Relaxed structures: P-3m1 SnS2(0001) on P42/ncm AuI(001)

5 cells of SnS2(0001) on 3 of AuI(001), with [1-100] along [110]; the film is strained by −0.9% and −4.7% in the plane and +3.3% along its normal. The learned potential PET-MAD placed the film on the substrate, for up to three pairs of terminations. DFT then relaxed up to 6 Å on each side of the interface, with the rest of the substrate held and the rest of the film rigid, and the same atoms of each slab alone.

The interface (18 Au, 18 I, 40 S and 20 Sn atoms), relaxed in r2SCAN+rVV10:
96
Lattice="4.2777 4.2777 0 -8.5554 4.2777 0 0 0 56" pbc="T T F"
I -4.277 2.143 6.56
I 0 2.143 6.56
I -4.277 6.42 6.56
Au 1.066 1.072 8.725
Au -5.343 3.21 8.726
Au -1.066 3.21 8.726
Au -3.211 5.349 8.725
Au 1.066 5.349 8.725
Au -5.343 7.488 8.726
I -6.416 4.278 10.886
I -2.139 4.278 10.886
I 2.139 4.278 10.886
I -4.278 2.139 13.593
I 0 2.139 13.593
I -4.278 6.417 13.593
Au -1.069 1.069 15.739
Au -3.208 3.208 15.739
Au 1.069 3.208 15.739
Au -5.347 5.347 15.739
Au -1.069 5.347 15.739
Au -3.208 7.486 15.739
I -6.416 4.278 17.885
I -2.139 4.278 17.885
I 2.139 4.278 17.885
I -4.276 2.139 20.604
I 0.003 2.14 20.604
I -4.28 6.412 20.598
Au -5.355 3.209 22.746
Au -1.073 3.211 22.747
Au 3.206 3.21 22.741
Au -7.484 5.337 22.745
Au -3.204 5.342 22.742
Au 1.075 5.342 22.747
I -6.431 4.261 24.9
I -2.135 4.285 24.897
I 2.15 4.281 24.896
S -0.144 0.224 28.222
S -2.712 2.775 28.231
S 0.7 3.639 28.232
S -5.27 5.362 28.223
S -1.852 6.212 28.221
Sn -0.723 2.207 29.735
Sn 2.701 3.067 29.725
Sn -6.71 3.922 29.718
Sn -3.287 4.778 29.723
Sn 0.131 5.631 29.734
S 1.271 1.629 31.224
S -4.725 3.348 31.224
S -1.305 4.2 31.23
S 2.123 5.05 31.231
S -3.864 6.769 31.222
S -0.187 0.184 34.305
S -2.753 2.751 34.305
S 0.669 3.606 34.305
S -5.32 5.317 34.305
S -1.898 6.173 34.305
Sn -0.763 2.177 35.811
Sn 2.66 3.033 35.811
Sn -6.751 3.888 35.811
Sn -3.329 4.744 35.811
Sn 0.093 5.599 35.811
S 1.228 1.601 37.313
S -4.76 3.312 37.313
S -1.338 4.168 37.313
S 2.084 5.023 37.313
S -3.905 6.735 37.313
S -0.187 0.184 40.43
S -2.753 2.751 40.43
S 0.669 3.606 40.43
S -5.32 5.317 40.43
S -1.898 6.173 40.43
Sn -0.763 2.177 41.936
Sn 2.66 3.033 41.936
Sn -6.751 3.888 41.936
Sn -3.329 4.744 41.936
Sn 0.093 5.599 41.936
S 1.228 1.601 43.438
S -4.76 3.312 43.438
S -1.338 4.168 43.438
S 2.084 5.023 43.438
S -3.905 6.735 43.438
S -0.231 0.135 46.489
S -2.798 2.701 46.489
S 0.624 3.557 46.489
S -5.365 5.268 46.489
S -1.943 6.123 46.489
Sn -0.807 2.126 47.99
Sn 2.616 2.982 47.99
Sn -6.795 3.837 47.99
Sn -3.373 4.693 47.99
Sn 0.049 5.548 47.99
S 1.182 1.548 49.49
S -4.807 3.26 49.49
S -1.385 4.115 49.49
S 2.038 4.971 49.49
S -3.951 6.682 49.49

The strained slab of P-3m1 SnS2(0001) alone (40 S and 20 Sn atoms), relaxed in r2SCAN+rVV10:
60
Lattice="4.2777 4.2777 0 -8.5554 4.2777 0 0 0 34.56" pbc="T T F"
S -0.149 0.217 6.663
S -2.717 2.783 6.662
S 0.705 3.639 6.662
S -5.284 5.349 6.662
S -1.861 6.206 6.661
Sn -0.726 2.206 8.164
Sn 2.697 3.061 8.164
Sn -6.714 3.917 8.164
Sn -3.292 4.773 8.164
Sn 0.129 5.628 8.163
S 1.262 1.628 9.664
S -4.726 3.339 9.664
S -1.305 4.195 9.664
S 2.117 5.049 9.664
S -3.87 6.761 9.664
S -0.209 0.163 12.714
S -2.775 2.73 12.714
S 0.647 3.585 12.714
S -5.342 5.296 12.714
S -1.92 6.152 12.714
Sn -0.784 2.156 14.22
Sn 2.638 3.011 14.22
Sn -6.773 3.867 14.22
Sn -3.351 4.723 14.22
Sn 0.071 5.578 14.22
S 1.206 1.58 15.722
S -4.782 3.291 15.722
S -1.36 4.147 15.722
S 2.062 5.002 15.722
S -3.927 6.713 15.722
S -0.209 0.163 18.839
S -2.775 2.73 18.839
S 0.647 3.585 18.839
S -5.342 5.296 18.839
S -1.92 6.152 18.839
Sn -0.784 2.156 20.345
Sn 2.638 3.011 20.345
Sn -6.773 3.867 20.345
Sn -3.351 4.723 20.345
Sn 0.071 5.578 20.345
S 1.206 1.58 21.846
S -4.782 3.291 21.846
S -1.36 4.147 21.846
S 2.062 5.002 21.846
S -3.927 6.713 21.846
S -2.82 2.68 24.897
S 0.602 3.536 24.897
S 4.024 4.391 24.897
S -5.386 5.247 24.897
S -1.964 6.102 24.897
Sn -0.829 2.105 26.399
Sn 2.594 2.961 26.399
Sn -6.817 3.816 26.399
Sn -3.395 4.672 26.399
Sn 0.027 5.527 26.399
S 1.16 1.527 27.899
S -4.829 3.238 27.899
S -1.406 4.094 27.899
S 2.016 4.949 27.899
S -3.973 6.661 27.899
